Relaxed crystal structures

NiSb2O6 (P42/mnm), relaxed in r2SCAN:
{"group": "P4_2/mnm", "cell": {"a": 4.656, "c": 9.25}, "sites": [["Ni", "2a", 0, 0, 0], ["Sb", "4e", 0, 0, 0.3324], ["O", "4f", 0.3089, 0.3089, 0], ["O", "8j", 0.3026, 0.3026, 0.329]]}

Ni2SiO4 (Pnma), relaxed in r2SCAN:
{"group": "Pnma", "cell": {"a": 10.101, "b": 5.899, "c": 4.722}, "sites": [["Ni", "4a", 0, 0, 0], ["Ni", "4c", 0.2268, 0.25, 0.4918], ["Si", "4c", 0.4058, 0.25, 0.9263], ["O", "4c", 0.0558, 0.25, 0.7171], ["O", "4c", 0.4065, 0.25, 0.269], ["O", "8d", 0.1632, 0.5292, 0.2732]]}

NiMoO4 (P2/c), relaxed in r2SCAN:
{"group": "P2/c", "cell": {"a": 4.571, "b": 5.666, "c": 4.858, "beta": 90.88}, "sites": [["Ni", "2e", 0, 0.1588, 0.25], ["Mo", "2f", 0.5, 0.6863, 0.25], ["O", "4g", 0.2408, 0.121, 0.9075], ["O", "4g", 0.2779, 0.3911, 0.4324]]}

Ni3TeO6 (R3), relaxed in r2SCAN:
{"group": "R3", "cell": {"a": 5.101, "c": 13.764}, "sites": [["Ni", "3a", 0, 0, 0], ["Ni", "3a", 0, 0, 0.2018], ["Ni", "3a", 0, 0, 0.4935], ["Te", "3a", 0, 0, 0.6939], ["O", "9b", 0.0306, 0.6887, 0.7638], ["O", "9b", 0.0383, 0.3695, 0.2685]]}

La3Ni2O7 (Cmcm), relaxed in r2SCAN:
{"group": "Cmcm", "cell": {"a": 20.506, "b": 5.467, "c": 5.38}, "sites": [["La", "4c", 0, 0.2485, 0.25], ["La", "8g", 0.18, 0.2396, 0.25], ["Ni", "8g", 0.0962, 0.7466, 0.25], ["O", "4c", 0, 0.691, 0.25], ["O", "8e", 0.0871, 0, 0], ["O", "8e", 0.392, 0, 0], ["O", "8g", 0.2044, 0.7933, 0.25]]}

CaNi4O8 (R-3m), relaxed in r2SCAN:
{"group": "R-3m", "cell": {"a": 5.657, "c": 16.69}, "sites": [["Ca", "3a", 0, 0, 0], ["Ni", "3b", 0, 0, 0.5], ["Ni", "9d", 0.5, 0, 0.5], ["O", "6c", 0, 0, 0.2236], ["O", "18h", 0.1568, 0.8432, 0.1075]]}
